Relaxed point defects in BeMgSn2As4 (I-4)

Each is one defect in a periodic cell, named by the atoms that it adds and removes. Nearby atoms may have rearranged, and its site needn't be the most stable one. Unless it was free, the lattice is the bulk crystal's, which may come from another functional.

One As vacancy (As23Be6Mg6Sn12, charge +3), relaxed in r2SCAN:
47
Lattice="2.9045 -8.7134 -5.8831 2.9045 8.7134 -5.8831 8.7134 -2.9045 5.8831" pbc="T T T"
Mg 5.902 -2.93 -8.754
Sn 8.701 -0.003 -8.798
As 7.396 1.632 -7.261
As 4.21 4.188 -7.262
As 7.528 -4.325 -7.157
As 4.255 -1.638 -7.237
As 10.055 -1.58 -7.239
Sn 5.769 -5.884 -5.888
Be 2.93 -2.92 -5.875
Be 8.799 -2.855 -5.878
Sn 5.846 -0.007 -5.94
Sn 11.599 0.039 -5.857
Be 2.921 -8.648 -5.821
As 4.147 1.531 -4.608
As 7.444 4.305 -4.602
As 7.413 -7.427 -4.524
As 4.202 -4.257 -4.547
As 10.022 -4.203 -4.482
As 7.382 -1.629 -4.548
As 13.209 -1.548 -4.506
As 9.969 1.652 -4.501
As 4.183 7.403 -4.499
Sn 5.585 3.157 -3.28
Mg 8.887 -0.183 -3.129
Mg 8.722 -5.851 -2.957
Sn 5.81 -2.97 -2.961
Mg 2.866 0.014 -2.953
Mg 2.905 -5.8 -2.945
Sn 11.667 -2.872 -2.881
As 4.478 -1.308 -1.453
As 7.128 -4.562 -1.395
As 1.284 1.281 -1.399
As 10.384 4.617 -1.425
As 10.279 -7.067 -1.333
As 10.258 -1.3 -1.314
Sn 2.84 -2.847 -0.07
Be 5.791 -5.805 -0.032
Sn 8.706 -2.987 -0.015
Be 11.603 0.029 -0.045
Be 5.499 -0.389 0.28
Sn 9.081 3.24 0.295
As 10.357 -4.504 1.347
As 7.158 -1.345 1.331
As 10.325 1.283 1.395
Sn 8.75 -5.808 2.928
Mg 5.785 -2.856 2.941
Sn 8.642 0.024 2.987

One As vacancy (As23Be6Mg6Sn12, charge -3), loosely relaxed in r2SCAN:
47
Lattice="2.9045 -8.7134 -5.8831 2.9045 8.7134 -5.8831 8.7134 -2.9045 5.8831" pbc="T T T"
Mg 5.888 -2.936 -8.785
Sn 8.676 -0.013 -8.787
As 7.598 -4.302 -7.322
As 4.228 -1.619 -7.251
As 10.058 -1.608 -7.261
As 4.183 4.215 -7.316
As 7.419 1.661 -7.238
Sn 5.879 -5.801 -5.973
Be 2.947 -8.656 -5.908
Be 2.92 -2.919 -5.914
Be 8.757 -2.889 -5.881
Sn 5.786 0.035 -5.876
Sn 11.575 0.027 -5.66
Sn 5.749 5.753 -5.706
As 4.239 -4.231 -4.562
As 10.083 -4.25 -4.612
As 4.179 1.658 -4.588
As 7.432 -7.437 -4.52
As 13.366 -1.656 -4.48
As 7.492 -1.469 -4.454
As 7.484 4.088 -4.452
As 4.079 7.51 -4.483
As 9.784 1.757 -4.404
Mg 8.806 -5.814 -3.006
Sn 5.839 -2.881 -2.977
Sn 11.628 -2.898 -2.993
Mg 2.926 0.041 -3.033
Mg 2.915 -5.784 -2.938
Sn 6.084 2.476 -2.862
Mg 8.719 5.761 -2.932
Mg 8.374 0.399 -2.705
As 10.208 -1.187 -1.471
As 10.297 -7.116 -1.365
As 7.15 -4.549 -1.439
As 4.42 -1.338 -1.431
As 1.337 1.301 -1.417
As 10.35 4.601 -1.321
Sn 8.692 2.745 -0.252
Sn 8.745 -2.917 -0.083
Be 11.588 0.029 -0.061
Be 5.814 -5.738 -0.018
Be 5.5 -0.385 0.237
As 10.336 -4.509 1.326
As 7.145 -1.346 1.342
As 10.402 1.363 1.35
Sn 8.659 -5.734 2.945
Sn 8.755 0.078 2.91

One As vacancy (As23Be6Mg6Sn12, charge +1), relaxed in r2SCAN:
47
Lattice="2.9045 -8.7134 -5.8831 2.9045 8.7134 -5.8831 8.7134 -2.9045 5.8831" pbc="T T T"
Mg 5.825 -2.952 -8.848
Sn 8.683 -0.02 -8.785
As 4.208 4.178 -7.268
As 7.45 -4.249 -7.211
As 4.256 -1.608 -7.248
As 10.031 -1.615 -7.231
As 7.399 1.63 -7.23
Be 2.905 -8.683 -5.859
Sn 5.808 -5.856 -5.91
Be 2.929 -2.917 -5.903
Sn 5.806 0.031 -5.863
Sn 11.596 0.013 -5.865
Be 2.915 2.918 -5.864
Sn 5.746 5.777 -5.87
Be 8.695 -2.861 -5.836
As 10.011 -4.254 -4.601
As 4.228 -4.24 -4.553
As 7.404 -7.441 -4.515
As 13.228 -1.558 -4.525
As 10.004 1.638 -4.503
As 7.477 4.299 -4.541
As 4.175 7.397 -4.512
As 7.432 -1.499 -4.441
As 4.315 1.669 -4.424
Mg 8.74 -5.821 -2.994
Sn 5.825 -2.929 -2.956
Sn 11.632 -2.928 -2.994
Mg 2.913 0.055 -2.982
Mg 2.925 -5.798 -2.944
Mg 8.717 0.119 -2.873
Sn 6.061 2.913 -2.831
As 10.28 -7.09 -1.365
As 7.143 -4.55 -1.409
As 4.419 -1.353 -1.419
As 10.305 -1.283 -1.357
As 1.294 1.281 -1.4
As 10.333 4.553 -1.39
Sn 8.627 2.891 -0.253
Be 5.819 -5.773 0
Sn 8.728 -2.954 -0.045
Be 5.483 -0.392 0.267
As 10.376 -4.478 1.331
As 7.164 -1.328 1.315
As 10.251 1.35 1.272
Sn 8.754 -5.768 2.925
Mg 5.845 -2.848 2.944
Sn 8.707 0.04 2.932

One As vacancy (As23Be6Mg6Sn12, charge -1), loosely relaxed in r2SCAN:
47
Lattice="2.9045 -8.7134 -5.8831 2.9045 8.7134 -5.8831 8.7134 -2.9045 5.8831" pbc="T T T"
Mg 5.914 -2.982 -8.771
Sn 8.706 -0.007 -8.783
As 7.609 -4.358 -7.307
As 4.232 -1.603 -7.306
As 4.203 4.199 -7.282
As 10.053 -1.611 -7.23
As 7.396 1.625 -7.228
Sn 5.875 -5.8 -5.954
Be 2.914 -8.673 -5.862
Be 2.933 -2.885 -5.913
Sn 5.755 0.009 -5.882
Be 8.728 -2.917 -5.845
Sn 11.59 0.031 -5.842
Sn 5.764 5.764 -5.843
As 10.086 -4.259 -4.612
As 4.251 -4.216 -4.568
As 4.179 1.641 -4.585
As 7.424 -7.411 -4.508
As 7.463 -1.473 -4.468
As 13.231 -1.539 -4.501
As 9.974 1.642 -4.471
As 7.411 4.226 -4.504
As 4.189 7.405 -4.496
Mg 8.776 -5.771 -3.001
Sn 5.85 -2.891 -2.972
Sn 11.564 -2.874 -2.981
Mg 2.904 0.073 -3.001
Mg 2.943 -5.772 -2.946
Sn 6.088 2.511 -2.935
Mg 8.747 5.776 -2.911
Mg 8.411 0.371 -2.769
As 10.286 -7.089 -1.364
As 7.144 -4.532 -1.406
As 4.422 -1.331 -1.412
As 10.177 -1.187 -1.436
As 1.324 1.302 -1.363
As 10.339 4.542 -1.308
Sn 8.663 2.709 -0.235
Sn 8.729 -2.908 -0.058
Be 5.81 -5.753 0.012
Be 11.563 0.022 -0.012
Be 5.504 -0.373 0.277
As 10.353 -4.468 1.327
As 7.152 -1.341 1.367
As 10.373 1.368 1.375
Sn 8.725 -5.73 2.947
Sn 8.762 0.056 2.934

One As vacancy (As23Be6Mg6Sn12, charge +2, atomic moments summing to 0.5 μB), relaxed in r2SCAN:
47
Lattice="2.9045 -8.7134 -5.8831 2.9045 8.7134 -5.8831 8.7134 -2.9045 5.8831" pbc="T T T"
Mg 5.852 -2.935 -8.824
Sn 8.7 -0.013 -8.783
As 4.202 4.181 -7.261
As 7.46 -4.254 -7.168
As 4.26 -1.634 -7.238
As 10.043 -1.608 -7.229
As 7.398 1.63 -7.243
Sn 5.782 -5.875 -5.896
Be 2.928 -2.927 -5.892
Sn 5.827 0.008 -5.903
Sn 11.596 0.017 -5.855
Sn 5.736 5.82 -5.914
Be 2.92 -8.664 -5.83
Be 8.739 -2.856 -5.84
As 7.477 4.316 -4.581
As 7.409 -7.432 -4.518
As 4.215 -4.251 -4.545
As 10.015 -4.234 -4.541
As 13.222 -1.557 -4.514
As 7.409 -1.547 -4.474
As 4.235 1.605 -4.518
As 9.993 1.652 -4.496
As 4.187 7.403 -4.503
Sn 5.807 3.057 -3.06
Mg 8.737 -5.835 -2.973
Sn 5.819 -2.951 -2.954
Sn 11.659 -2.924 -2.951
Mg 2.892 0.031 -2.976
Mg 8.803 -0.014 -2.965
Mg 2.91 -5.8 -2.938
As 7.139 -4.56 -1.4
As 4.445 -1.333 -1.435
As 1.289 1.274 -1.406
As 10.369 4.598 -1.402
As 10.278 -7.091 -1.348
As 10.304 -1.31 -1.335
Be 5.807 -5.79 -0.016
Sn 8.721 -2.969 -0.035
Be 11.608 0.019 -0.005
Sn 8.797 3.012 -0.049
Be 5.495 -0.382 0.266
As 10.37 -4.491 1.331
As 7.167 -1.329 1.312
As 10.286 1.325 1.33
Sn 8.758 -5.772 2.932
Mg 5.832 -2.843 2.942
Sn 8.682 0.033 2.951

One Mg vacancy (As24Be6Mg5Sn12, charge -2), relaxed in r2SCAN:
47
Lattice="2.9045 -8.7134 -5.8831 2.9045 8.7134 -5.8831 8.7134 -2.9045 5.8831" pbc="T T T"
Be 5.783 0.074 -11.693
Mg 5.821 -2.877 -8.814
As 7.222 1.739 -7.4
As 4.365 4.078 -7.394
As 7.404 -4.2 -7.245
As 4.236 -1.629 -7.203
As 10.031 -1.585 -7.249
Be 8.728 -2.895 -5.876
Sn 5.864 0.033 -5.927
Be 2.964 2.941 -5.933
Be 8.647 2.867 -5.938
Sn 5.739 5.775 -5.924
Sn 5.765 -5.763 -5.846
Be 2.928 -2.963 -5.818
Sn 11.664 -0.043 -5.831
As 9.988 1.574 -4.552
As 7.414 -7.377 -4.534
As 10.045 -4.2 -4.5
As 7.399 -1.609 -4.514
As 4.199 1.569 -4.535
As 7.408 4.233 -4.538
As 4.211 7.42 -4.513
As 4.046 -4.415 -4.387
As 13.384 -1.393 -4.361
Sn 5.725 -2.962 -2.996
Sn 11.727 -2.872 -2.958
Mg 8.725 -0.025 -2.951
Sn 5.806 2.899 -2.951
Sn 5.781 -8.641 -2.901
Mg 8.719 -5.801 -2.944
Mg 2.906 -0.015 -2.945
Sn 11.62 2.844 -2.903
Mg 8.7 5.81 -2.943
As 10.3 -7.106 -1.367
As 7.106 -4.517 -1.386
As 4.483 -1.32 -1.367
As 10.327 -1.311 -1.375
As 1.333 1.292 -1.365
As 7.14 1.287 -1.369
As 10.308 4.535 -1.352
Sn 8.718 -2.924 -0.023
Be 5.8 -0.004 0
Sn 8.72 2.92 0.001
As 10.355 1.334 1.346
As 10.301 -4.513 1.375
As 7.115 -1.324 1.355
Sn 8.735 0.006 2.937

One Mg vacancy (As24Be6Mg5Sn12, charge -1, atomic moments summing to 0.5 μB), loosely relaxed in r2SCAN:
47
Lattice="2.9045 -8.7134 -5.8831 2.9045 8.7134 -5.8831 8.7134 -2.9045 5.8831" pbc="T T T"
Mg 5.819 -2.888 -8.816
As 10.016 -1.573 -7.25
As 7.261 1.726 -7.329
As 4.292 4.124 -7.308
As 7.4 -4.193 -7.243
As 4.233 -1.634 -7.218
Sn 5.766 -5.761 -5.856
Be 8.722 -2.891 -5.88
Sn 5.835 0.011 -5.914
Sn 11.67 -0.039 -5.856
Be 2.932 2.873 -5.9
Be 2.888 -8.63 -5.832
Be 2.938 -2.981 -5.832
As 9.979 1.553 -4.565
As 7.415 -7.367 -4.538
As 10.043 -4.195 -4.513
As 7.397 -1.606 -4.52
As 4.204 1.558 -4.515
As 7.416 4.237 -4.509
As 4.192 7.41 -4.529
As 4.046 -4.424 -4.38
As 13.376 -1.383 -4.352
Sn 5.729 -2.967 -3.001
Sn 11.714 -2.876 -2.959
Sn 5.773 -8.64 -2.943
Mg 8.729 -5.799 -2.948
Mg 2.903 -0.019 -2.936
Mg 8.712 -0.028 -2.947
Sn 5.802 2.899 -2.934
As 10.31 -7.108 -1.377
As 7.114 -4.516 -1.394
As 4.503 -1.31 -1.378
As 10.313 -1.319 -1.381
As 1.334 1.297 -1.368
As 7.135 1.282 -1.369
As 10.33 4.509 -1.341
Be 5.767 -5.795 -0.032
Sn 2.897 -2.911 -0.028
Sn 8.709 -2.923 -0.027
Be 5.801 -0.001 0.005
Sn 8.708 2.909 -0.003
As 10.354 1.336 1.339
As 10.323 -4.503 1.351
As 7.117 -1.325 1.355
Sn 8.716 -5.852 2.902
Mg 5.809 -2.892 2.948
Sn 8.738 0 2.931

One Be vacancy (As24Be5Mg6Sn12, charge -2), loosely relaxed in r2SCAN:
47
Lattice="2.9045 -8.7134 -5.8831 2.9045 8.7134 -5.8831 8.7134 -2.9045 5.8831" pbc="T T T"
Mg 5.865 -2.818 -8.904
Sn 8.72 -0.088 -8.856
Mg 5.763 2.818 -8.917
As 7.398 -4.165 -7.275
As 4.215 -1.603 -7.281
As 7.397 1.582 -7.299
As 4.256 4.156 -7.285
As 10.073 -1.619 -7.235
Sn 5.802 -5.83 -5.952
Be 2.904 -2.894 -5.877
Be 8.729 -2.902 -5.88
Sn 5.793 0.007 -5.902
Be 2.905 2.929 -5.881
Be 8.699 2.879 -5.898
Sn 11.658 -0.019 -5.84
Sn 5.789 5.787 -5.836
As 4.189 7.49 -4.662
As 13.24 -1.713 -4.636
As 7.415 -7.382 -4.51
As 4.204 -4.24 -4.538
As 9.993 -4.231 -4.508
As 7.408 -1.58 -4.527
As 4.177 1.577 -4.507
As 9.999 1.567 -4.547
As 7.46 4.21 -4.506
Sn 11.608 -2.843 -2.958
Mg 8.71 -5.814 -2.933
Sn 5.784 -2.901 -2.946
Mg 8.698 0.011 -2.939
Mg 2.831 0.051 -2.862
Sn 5.813 2.907 -2.943
Sn 11.567 2.895 -2.914
Mg 8.801 5.744 -2.855
As 10.304 -7.094 -1.37
As 7.119 -4.509 -1.365
As 4.47 -1.306 -1.354
As 7.108 1.288 -1.353
As 10.265 -1.288 -1.338
As 1.202 1.275 -1.256
As 10.454 4.547 -1.239
Sn 8.725 2.955 -0.058
Sn 8.695 -2.906 0.038
Be 5.793 -0.009 0.028
As 10.324 1.372 1.336
As 10.318 -4.49 1.397
As 7.102 -1.309 1.41
Sn 8.788 0.015 2.956

One Be vacancy (As24Be5Mg6Sn12, charge -1, atomic moments summing to 0.5 μB), relaxed in r2SCAN:
47
Lattice="2.9045 -8.7134 -5.8831 2.9045 8.7134 -5.8831 8.7134 -2.9045 5.8831" pbc="T T T"
Mg 5.822 -2.87 -8.864
Sn 8.713 -0.079 -8.864
As 7.416 -4.162 -7.272
As 4.202 -1.603 -7.276
As 10.075 -1.626 -7.256
As 7.419 1.582 -7.283
As 4.218 4.179 -7.279
Sn 5.81 -5.82 -5.961
Be 8.735 -2.892 -5.885
Sn 5.793 0.007 -5.908
Be 2.903 2.913 -5.882
Sn 5.805 5.776 -5.858
As 9.992 1.561 -4.555
As 4.185 7.408 -4.601
As 7.408 -7.381 -4.514
As 4.217 -4.225 -4.548
As 10 -4.24 -4.535
As 7.417 -1.571 -4.537
As 13.242 -1.594 -4.54
As 4.168 1.567 -4.512
As 7.469 4.207 -4.502
Mg 2.928 -5.82 -2.975
Sn 5.795 -2.889 -2.952
Sn 11.602 -2.868 -2.971
Sn 5.806 2.901 -2.952
Mg 8.711 -5.809 -2.941
Mg 8.7 0.004 -2.941
Mg 2.824 0.055 -2.854
Sn 11.554 2.908 -2.948
Mg 8.813 5.73 -2.859
As 10.313 -7.098 -1.378
As 7.123 -4.504 -1.371
As 4.468 -1.305 -1.351
As 7.091 1.266 -1.365
As 10.276 -1.294 -1.35
As 1.197 1.3 -1.237
As 10.461 4.516 -1.217
Sn 8.715 2.925 -0.089
Sn 8.74 -8.724 0.006
Be 5.803 -5.821 -0.025
Be 11.609 -5.795 0.006
Sn 8.696 -2.901 0.033
Be 5.784 -0.011 0.04
As 10.313 1.36 1.323
As 10.321 -4.479 1.397
As 7.095 -1.324 1.412
Sn 8.784 -0.001 2.945

One Sn vacancy (As24Be6Mg6Sn11, charge -4), loosely relaxed in r2SCAN:
47
Lattice="2.9045 -8.7134 -5.8831 2.9045 8.7134 -5.8831 8.7134 -2.9045 5.8831" pbc="T T T"
Be 5.819 -0.002 -11.72
Mg 5.704 -2.8 -8.69
Sn 8.69 0.108 -8.723
Mg 5.913 2.798 -8.673
As 7.404 -4.174 -7.252
As 10.043 -1.63 -7.259
As 4.231 4.201 -7.226
As 4.318 -1.475 -7.015
As 7.333 1.456 -7.038
Sn 5.816 -5.79 -5.887
Be 2.962 -2.914 -5.93
Sn 11.62 -0.04 -5.851
Be 8.67 2.883 -5.923
Be 8.682 -2.852 -5.809
Be 2.876 2.885 -5.815
As 7.217 -1.514 -4.763
As 4.31 1.523 -4.768
As 7.432 -7.418 -4.551
As 4.165 -4.286 -4.474
As 9.985 -4.201 -4.524
As 10.003 1.58 -4.505
As 7.415 4.231 -4.5
As 4.228 7.405 -4.464
As 13.23 -1.611 -4.443
Sn 5.922 -2.895 -3.051
Mg 8.592 -0.133 -3.102
Mg 3.016 0.114 -3.08
Sn 5.644 2.874 -3.055
Mg 8.708 -5.82 -2.951
Sn 11.666 -3.034 -2.825
As 7.11 1.308 -1.478
As 10.302 -7.129 -1.354
As 7.111 -4.546 -1.356
As 4.518 -1.309 -1.445
As 10.277 -1.244 -1.435
As 1.354 1.256 -1.385
As 10.305 4.507 -1.358
Sn 8.742 -2.907 -0.06
Be 5.826 0.008 -0.069
Sn 2.93 -2.875 -0.001
Sn 8.653 2.897 -0.014
As 7.122 -1.317 1.331
As 10.354 -4.485 1.351
As 10.33 1.375 1.373
Sn 8.743 -5.811 2.937
Mg 5.826 -2.898 2.934
Sn 8.737 -0.001 2.937

One Sn vacancy (As24Be6Mg6Sn11, charge -3, atomic moments summing to 0.5 μB), loosely relaxed in r2SCAN:
47
Lattice="2.9045 -8.7134 -5.8831 2.9045 8.7134 -5.8831 8.7134 -2.9045 5.8831" pbc="T T T"
Be 5.816 -0.001 -11.725
Mg 5.71 -2.746 -8.668
Sn 8.681 0.104 -8.727
Mg 5.938 2.789 -8.689
As 7.391 -4.182 -7.272
As 10.056 -1.62 -7.27
As 4.253 4.21 -7.266
As 4.321 -1.381 -6.959
As 7.331 1.444 -7.026
Sn 5.816 -5.791 -5.874
Be 2.965 -2.892 -5.93
Be 8.706 -2.862 -5.854
Sn 11.636 -0.032 -5.861
Be 8.678 2.877 -5.943
As 7.253 -1.541 -4.751
As 4.161 1.534 -4.681
As 7.427 -7.415 -4.54
As 4.167 -4.27 -4.483
As 9.985 -4.211 -4.534
As 13.236 -1.608 -4.453
As 10.003 1.574 -4.526
As 7.418 4.219 -4.521
As 4.222 7.411 -4.47
Mg 8.605 -0.116 -3.107
Mg 8.71 -5.82 -2.95
Sn 5.918 -2.905 -3.041
Mg 2.959 0.012 -3.003
Sn 5.701 2.865 -3.046
Sn 11.658 -3.016 -2.853
As 7.123 1.283 -1.458
As 10.318 -7.113 -1.366
As 7.119 -4.542 -1.36
As 4.531 -1.329 -1.419
As 10.265 -1.255 -1.442
As 1.349 1.265 -1.371
As 10.305 4.504 -1.358
Sn 8.733 -2.906 -0.055
Sn 2.919 -2.879 0.007
Be 5.82 0.003 -0.047
Be 11.589 0.027 -0.037
Sn 8.674 2.892 -0.014
As 10.329 -4.502 1.346
As 7.124 -1.32 1.336
As 10.366 1.372 1.398
Sn 8.719 -5.818 2.928
Mg 5.823 -2.908 2.929
Sn 8.741 -0.009 2.937

One interstitial As atom (As25Be6Mg6Sn12, charge +1), loosely relaxed in r2SCAN:
49
Lattice="2.9045 -8.7134 -5.8831 2.9045 8.7134 -5.8831 8.7134 -2.9045 5.8831" pbc="T T T"
Mg 5.88 -2.982 -8.765
Mg 5.764 2.923 -8.845
Sn 8.431 -0.056 -8.686
As 4.285 -1.641 -7.254
As 9.99 -1.576 -7.26
As 4.113 4.171 -7.314
As 7.495 -4.241 -7.184
As 7.249 1.646 -7.163
Be 2.974 -8.612 -5.904
Sn 5.761 -5.731 -5.854
Be 8.764 -2.88 -5.858
Sn 5.654 5.745 -5.912
Sn 5.748 0 -5.821
As 10.079 -4.207 -4.555
As 13.236 -1.55 -4.576
As 10.023 1.608 -4.626
As 7.404 4.289 -4.6
As 4.151 -4.182 -4.515
As 7.389 -1.607 -4.532
As 4.185 1.616 -4.48
As 4.077 7.355 -4.545
As 7.042 -7.413 -4.335
Mg 8.808 -5.954 -3.12
Mg 8.959 -0.18 -3.131
Sn 11.711 -2.932 -2.962
Mg 2.843 0.014 -3.01
Sn 5.869 2.932 -2.975
Sn 5.831 -2.955 -2.946
As 7.763 1.601 -1.729
As 7.166 -4.638 -1.484
As 4.279 -1.449 -1.48
As 10.45 4.777 -1.544
As 10.364 -7.112 -1.434
As 10.378 -1.359 -1.375
As 1.43 1.319 -1.336
Sn 8.783 -3.04 -0.155
Sn 8.741 -8.677 -0.085
Be 11.64 -5.813 -0.052
Sn 9.006 3.194 -0.052
Be 5.787 -5.792 -0.045
Be 11.616 0.005 0.001
Be 4.974 -0.108 0.052
As 6.839 0.848 0.36
As 10.362 -4.528 1.292
As 7.334 -1.371 1.315
As 10.401 1.37 1.325
Sn 8.699 -5.772 2.864
Mg 5.721 -2.79 2.854
Sn 8.87 0.007 2.959

One interstitial As atom (As25Be6Mg6Sn12, charge +3), loosely relaxed in r2SCAN:
49
Lattice="2.9045 -8.7134 -5.8831 2.9045 8.7134 -5.8831 8.7134 -2.9045 5.8831" pbc="T T T"
Mg 5.821 -2.88 -8.815
Mg 5.834 2.879 -8.818
Sn 8.637 -0.159 -8.64
As 4.181 4.135 -7.282
As 7.473 -4.094 -7.235
As 4.259 -1.607 -7.238
As 7.414 1.62 -7.218
As 10.103 -1.636 -7.137
Sn 5.819 -5.685 -6.006
Be 2.949 -2.883 -5.887
Sn 5.817 0 -5.868
Be 2.9 2.929 -5.859
Be 8.737 2.873 -5.852
Sn 5.735 5.717 -5.917
Be 2.991 -8.61 -5.848
Be 8.753 -2.866 -5.791
As 7.247 -7.524 -4.589
As 7.444 4.239 -4.567
As 4.184 -4.261 -4.545
As 10.059 -4.212 -4.503
As 7.411 -1.579 -4.491
As 13.248 -1.579 -4.5
As 4.213 1.61 -4.539
As 10.005 1.59 -4.49
As 4.228 7.393 -4.547
Sn 5.828 -2.986 -2.99
Mg 8.787 -0.084 -2.951
Mg 2.914 0.025 -3.008
Sn 5.764 3.009 -2.99
Mg 8.73 -5.838 -2.945
Sn 11.664 -2.895 -2.899
Mg 8.634 5.778 -2.898
As 4.375 -1.447 -1.486
As 7.423 1.615 -1.492
As 10.535 4.721 -1.502
As 7.112 -4.574 -1.386
As 1.429 1.301 -1.368
As 10.312 -7.081 -1.335
As 10.339 -1.29 -1.334
Sn 8.781 -2.998 -0.114
Sn 8.977 3.239 -0.046
Sn 8.752 -8.683 0.061
Be 5.324 -0.571 0.221
As 6.861 1.153 0.86
As 10.365 -4.506 1.333
As 10.325 1.39 1.321
As 7.181 -1.383 1.384
Sn 8.764 -5.817 2.905
Sn 8.81 0.058 3.045

One interstitial As atom (As25Be6Mg6Sn12, charge -1), loosely relaxed in r2SCAN:
49
Lattice="2.9045 -8.7134 -5.8831 2.9045 8.7134 -5.8831 8.7134 -2.9045 5.8831" pbc="T T T"
Be 5.796 -0.072 -11.635
Mg 5.718 -2.886 -8.756
Mg 5.769 2.884 -8.802
As 10.016 -1.559 -7.264
As 4.19 4.233 -7.259
As 7.369 -4.11 -7.197
As 7.374 1.624 -7.227
As 4.232 -1.562 -7.126
Sn 5.813 -5.807 -5.882
Be 8.557 -2.638 -5.939
Be 2.918 -2.921 -5.838
Sn 11.627 -0.034 -5.812
Sn 5.78 0.06 -5.784
As 9.701 -3.964 -4.604
As 7.429 -7.369 -4.511
As 4.198 -4.25 -4.489
As 7.389 -1.475 -4.455
As 4.152 1.623 -4.508
As 9.98 1.585 -4.514
As 7.423 4.243 -4.55
As 13.194 -1.664 -4.445
As 4.192 7.316 -4.448
As 2.052 3.679 -4.109
As 11.974 -6.113 -3.926
Mg 8.982 -5.897 -3.039
Sn 11.559 -3.02 -2.953
Sn 5.726 3.006 -2.968
Sn 5.791 -8.672 -2.947
Sn 5.864 -2.965 -2.933
Mg 2.915 -0.009 -2.919
Mg 8.709 0.071 -2.869
As 10.317 4.688 -1.469
As 7.244 -4.606 -1.423
As 4.541 -1.315 -1.387
As 10.295 -1.307 -1.395
As 7.048 1.401 -1.425
As 10.357 -7.229 -1.305
As 1.356 1.116 -1.193
Sn 8.386 3.338 -0.293
Be 11.625 -0.063 -0.084
Be 5.839 -5.8 -0.03
Sn 2.904 -2.886 -0.014
Sn 8.714 -2.906 -0.027
Be 5.798 0.07 -0.017
As 7.113 -1.273 1.293
As 10.319 -4.484 1.369
Sn 8.671 -5.772 2.933
Mg 5.772 -2.802 2.857
Sn 8.771 -0.231 3.043

One interstitial As atom (As25Be6Mg6Sn12, charge -3), loosely relaxed in r2SCAN:
49
Lattice="2.9045 -8.7134 -5.8831 2.9045 8.7134 -5.8831 8.7134 -2.9045 5.8831" pbc="T T T"
Be 5.873 -0.04 -11.679
Mg 5.815 2.844 -8.773
Mg 5.715 -2.869 -8.732
As 7.405 -4.159 -7.261
As 10.126 -1.541 -7.3
As 4.214 4.201 -7.268
As 7.362 1.591 -7.157
As 4.302 -1.556 -7.049
Be 8.834 -2.927 -6.074
Sn 5.841 -5.814 -5.927
Be 2.987 -2.951 -5.858
Sn 5.816 5.778 -5.877
Sn 11.679 -0.018 -5.798
Be 8.717 2.882 -5.843
Sn 5.78 0.035 -5.581
As 7.445 -7.405 -4.533
As 4.229 -4.292 -4.471
As 7.572 -1.672 -4.474
As 13.25 -1.673 -4.457
As 10.009 1.564 -4.462
As 3.972 1.701 -4.54
As 7.398 4.183 -4.49
As 4.225 7.338 -4.44
As 11.587 -5.738 -4.116
As 9.37 -3.631 -4.064
Mg 8.947 -5.924 -3.027
Sn 11.66 -3.103 -2.951
Mg 2.925 -0.057 -2.952
Sn 5.677 2.861 -2.982
Sn 5.806 -8.653 -2.908
Sn 5.921 -3.02 -2.918
Mg 8.715 -0.009 -2.848
As 4.538 -1.376 -1.398
As 10.377 -1.307 -1.382
As 7.031 1.289 -1.422
As 10.461 4.656 -1.437
As 10.389 -7.207 -1.32
As 7.213 -4.67 -1.337
As 1.363 1.136 -1.281
Sn 7.937 3.75 -0.566
Sn 8.767 -2.919 -0.058
Be 5.797 -0.009 -0.053
Be 11.543 0.061 -0.082
As 10.363 -4.536 1.321
As 7.127 -1.325 1.287
As 10.498 1.145 1.558
Sn 8.729 -5.755 2.944
Mg 5.883 -2.9 2.899
Sn 8.793 -0.162 2.979

One interstitial As atom (As25Be6Mg6Sn12, charge +2, atomic moments summing to 0.6 μB), loosely relaxed in r2SCAN:
49
Lattice="2.9045 -8.7134 -5.8831 2.9045 8.7134 -5.8831 8.7134 -2.9045 5.8831" pbc="T T T"
Mg 5.833 -2.929 -8.811
Sn 8.519 -0.087 -8.701
As 4.256 -1.623 -7.268
As 4.141 4.164 -7.322
As 7.45 -4.174 -7.223
As 10.015 -1.599 -7.226
As 7.311 1.635 -7.211
Be 2.976 -8.611 -5.9
Sn 5.798 -5.76 -5.935
Be 2.94 -2.911 -5.931
Be 8.738 -2.873 -5.853
Sn 5.765 0.003 -5.865
Sn 5.694 5.749 -5.948
As 4.173 -4.241 -4.554
As 10.053 -4.203 -4.558
As 13.229 -1.568 -4.563
As 9.999 1.599 -4.583
As 7.408 4.268 -4.609
As 4.137 7.372 -4.571
As 7.187 -7.492 -4.465
As 7.382 -1.596 -4.536
As 4.177 1.618 -4.532
Mg 8.759 -5.897 -3.057
Mg 8.853 -0.129 -3.066
Mg 2.878 -5.812 -2.972
Sn 5.818 -2.976 -2.987
Sn 11.671 -2.912 -2.956
Mg 2.885 0.013 -3.019
Sn 5.786 2.987 -3.012
Mg 8.599 5.852 -2.978
As 7.601 1.647 -1.666
As 10.488 4.766 -1.564
As 7.132 -4.618 -1.461
As 4.362 -1.423 -1.484
As 10.32 -7.096 -1.4
As 10.339 -1.324 -1.379
As 1.405 1.306 -1.39
Sn 8.774 -3.031 -0.16
Sn 8.998 3.25 -0.076
Sn 8.728 -8.686 -0.035
Be 5.794 -5.815 -0.032
Be 11.603 0.016 -0.019
Be 5.243 -0.447 0.231
As 6.915 1.036 0.573
As 10.368 -4.523 1.293
As 7.22 -1.38 1.306
As 10.347 1.382 1.288
Sn 8.723 -5.795 2.855
Sn 8.812 0.045 2.972
